Relaxed structures: Ba4SrAu2O8

One point defect at a time was put into Ba4SrAu2O8: Sr-on-Ba antisite; Sr interstitial; Ba interstitial. The perfect cell has 30 atoms. Its lattice was held, and the atoms relaxed.

Ba4SrAu2O8 (I4/mmm), relaxed in r2SCAN+D4:
{"group": "I4/mmm", "cell": {"a": 8.531, "c": 6.965}, "sites": [["Au", "4d", 0, 0.5, 0.25], ["Ba", "8h", 0.2226, 0.2226, 0.5], ["O", "16n", 0, 0.261, 0.2307], ["Sr", "2a", 0, 0, 0]]}

A neutral Sr-on-Ba antisite in Ba4SrAu2O8 (I4/mmm), 30-atom cell, relaxed in r2SCAN:
{"group": "Amm2", "cell": {"a": 6.984, "b": 12.1, "c": 12.1}, "sites": [["Au", "8f", 0.2472, 0.248, 0.7507], ["Ba", "2a", 0, 0, 0.2748], ["Ba", "2b", 0.5, 0, 0.2221], ["Ba", "2b", 0.5, 0, 0.7756], ["Ba", "4d", 0, 0.2217, 0.5013], ["Ba", "4e", 0.5, 0.2221, 0.9988], ["O", "8f", 0.2264, 0.1277, 0.8688], ["O", "8f", 0.233, 0.1329, 0.1311], ["O", "8f", 0.2585, 0.1264, 0.6337], ["O", "8f", 0.27, 0.1315, 0.3693], ["Sr", "2a", 0, 0, 0.7227], ["Sr", "2a", 0, 0, 0.9926], ["Sr", "2b", 0.5, 0, 0.4978]]}

A neutral Sr-on-Ba antisite in Ba4SrAu2O8 (I4/mmm), 30-atom cell, relaxed in PBEsol:
{"group": "Amm2", "cell": {"a": 6.909, "b": 11.994, "c": 11.994}, "sites": [["Au", "8f", 0.2474, 0.2481, 0.7507], ["Ba", "2a", 0, 0, 0.2747], ["Ba", "2b", 0.5, 0, 0.2221], ["Ba", "2b", 0.5, 0, 0.7754], ["Ba", "4d", 0, 0.2218, 0.5014], ["Ba", "4e", 0.5, 0.2223, 0.9988], ["O", "8f", 0.227, 0.1274, 0.8693], ["O", "8f", 0.2331, 0.1323, 0.1306], ["O", "8f", 0.2586, 0.1261, 0.6332], ["O", "8f", 0.2696, 0.1308, 0.3698], ["Sr", "2a", 0, 0, 0.7226], ["Sr", "2a", 0, 0, 0.993], ["Sr", "2b", 0.5, 0, 0.4977]]}

A neutral Sr-on-Ba antisite in Ba4SrAu2O8 (I4/mmm), 30-atom cell, relaxed in r2SCAN+D4:
{"group": "Amm2", "cell": {"a": 6.965, "b": 12.065, "c": 12.065}, "sites": [["Au", "8f", 0.2472, 0.248, 0.7506], ["Ba", "2a", 0, 0, 0.2751], ["Ba", "2b", 0.5, 0, 0.222], ["Ba", "2b", 0.5, 0, 0.7757], ["Ba", "4d", 0, 0.2215, 0.5012], ["Ba", "4e", 0.5, 0.222, 0.9988], ["O", "8f", 0.2262, 0.1276, 0.8689], ["O", "8f", 0.2325, 0.1326, 0.1308], ["O", "8f", 0.2588, 0.1262, 0.6334], ["O", "8f", 0.2703, 0.1313, 0.3694], ["Sr", "2a", 0, 0, 0.7231], ["Sr", "2a", 0, 0, 0.9934], ["Sr", "2b", 0.5, 0, 0.4981]]}

A neutral Sr interstitial in Ba4SrAu2O8 (I4/mmm), 30-atom cell, spin-polarized, relaxed in r2SCAN:
{"group": "P4mm", "cell": {"a": 8.556, "c": 6.984}, "sites": [["Au", "2c", 0, 0.5, 0.2435], ["Au", "2c", 0, 0.5, 0.749], ["Ba", "4d", 0.227, 0.227, 0.4782], ["Ba", "4d", 0.2531, 0.2531, 0.9793], ["O", "4e", 0, 0.2484, 0.2222], ["O", "4e", 0, 0.2632, 0.7532], ["O", "4f", 0.2401, 0.5, 0.7435], ["O", "4f", 0.254, 0.5, 0.2666], ["Sr", "1a", 0, 0, 0.0673], ["Sr", "1b", 0.5, 0.5, 0.1288], ["Sr", "1b", 0.5, 0.5, 0.5928]]}

A neutral Sr interstitial in Ba4SrAu2O8 (I4/mmm), 30-atom cell, spin-polarized, relaxed in PBEsol (doubtful):
{"group": "P4mm", "cell": {"a": 8.481, "c": 6.909}, "sites": [["Au", "2c", 0, 0.5, 0.2408], ["Au", "2c", 0, 0.5, 0.7512], ["Ba", "4d", 0.2271, 0.2271, 0.48], ["Ba", "4d", 0.2534, 0.2534, 0.977], ["O", "4e", 0, 0.2503, 0.2234], ["O", "4e", 0, 0.2596, 0.7535], ["O", "4f", 0.2436, 0.5, 0.7461], ["O", "4f", 0.2517, 0.5, 0.2659], ["Sr", "1a", 0, 0, 0.0601], ["Sr", "1b", 0.5, 0.5, 0.1244], ["Sr", "1b", 0.5, 0.5, 0.5938]]}

A neutral Sr interstitial in Ba4SrAu2O8 (I4/mmm), 30-atom cell, spin-polarized, relaxed in r2SCAN+D4:
{"group": "P4mm", "cell": {"a": 8.531, "c": 6.965}, "sites": [["Au", "2c", 0, 0.5, 0.2434], ["Au", "2c", 0, 0.5, 0.7493], ["Ba", "4d", 0.2268, 0.2268, 0.4786], ["Ba", "4d", 0.2534, 0.2534, 0.98], ["O", "4e", 0, 0.2482, 0.2219], ["O", "4e", 0, 0.2625, 0.7538], ["O", "4f", 0.2404, 0.5, 0.7435], ["O", "4f", 0.2546, 0.5, 0.2673], ["Sr", "1a", 0, 0, 0.0633], ["Sr", "1b", 0.5, 0.5, 0.127], ["Sr", "1b", 0.5, 0.5, 0.5902]]}

A neutral Ba interstitial in Ba4SrAu2O8 (I4/mmm), 30-atom cell, spin-polarized, relaxed in r2SCAN:
{"group": "P4mm", "cell": {"a": 8.556, "c": 6.984}, "sites": [["Au", "2c", 0, 0.5, 0.2494], ["Au", "2c", 0, 0.5, 0.7478], ["Ba", "1b", 0.5, 0.5, 0.113], ["Ba", "4d", 0.2269, 0.2269, 0.4773], ["Ba", "4d", 0.2498, 0.2498, 0.9759], ["O", "4e", 0, 0.2471, 0.2223], ["O", "4e", 0, 0.2633, 0.7517], ["O", "4f", 0.2394, 0.5, 0.7437], ["O", "4f", 0.2505, 0.5, 0.2723], ["Sr", "1a", 0, 0, 0.073], ["Sr", "1b", 0.5, 0.5, 0.5924]]}

A neutral Ba interstitial in Ba4SrAu2O8 (I4/mmm), 30-atom cell, spin-polarized, relaxed in PBEsol:
{"group": "P4mm", "cell": {"a": 8.481, "c": 6.909}, "sites": [["Au", "2c", 0, 0.5, 0.2484], ["Au", "2c", 0, 0.5, 0.749], ["Ba", "1b", 0.5, 0.5, 0.1108], ["Ba", "4d", 0.2271, 0.2271, 0.4787], ["Ba", "4d", 0.2504, 0.2504, 0.9744], ["O", "4e", 0, 0.2485, 0.2234], ["O", "4e", 0, 0.2603, 0.7521], ["O", "4f", 0.2421, 0.5, 0.7446], ["O", "4f", 0.2495, 0.5, 0.2716], ["Sr", "1a", 0, 0, 0.0697], ["Sr", "1b", 0.5, 0.5, 0.5916]]}

A neutral Ba interstitial in Ba4SrAu2O8 (I4/mmm), 30-atom cell, spin-polarized, relaxed in r2SCAN+D4:
{"group": "P4mm", "cell": {"a": 8.531, "c": 6.965}, "sites": [["Au", "2c", 0, 0.5, 0.2496], ["Au", "2c", 0, 0.5, 0.7479], ["Ba", "1b", 0.5, 0.5, 0.1117], ["Ba", "4d", 0.2266, 0.2266, 0.4778], ["Ba", "4d", 0.25, 0.25, 0.9765], ["O", "4e", 0, 0.2468, 0.2221], ["O", "4e", 0, 0.2626, 0.7522], ["O", "4f", 0.2399, 0.5, 0.7437], ["O", "4f", 0.2507, 0.5, 0.2727], ["Sr", "1a", 0, 0, 0.0694], ["Sr", "1b", 0.5, 0.5, 0.5904]]}
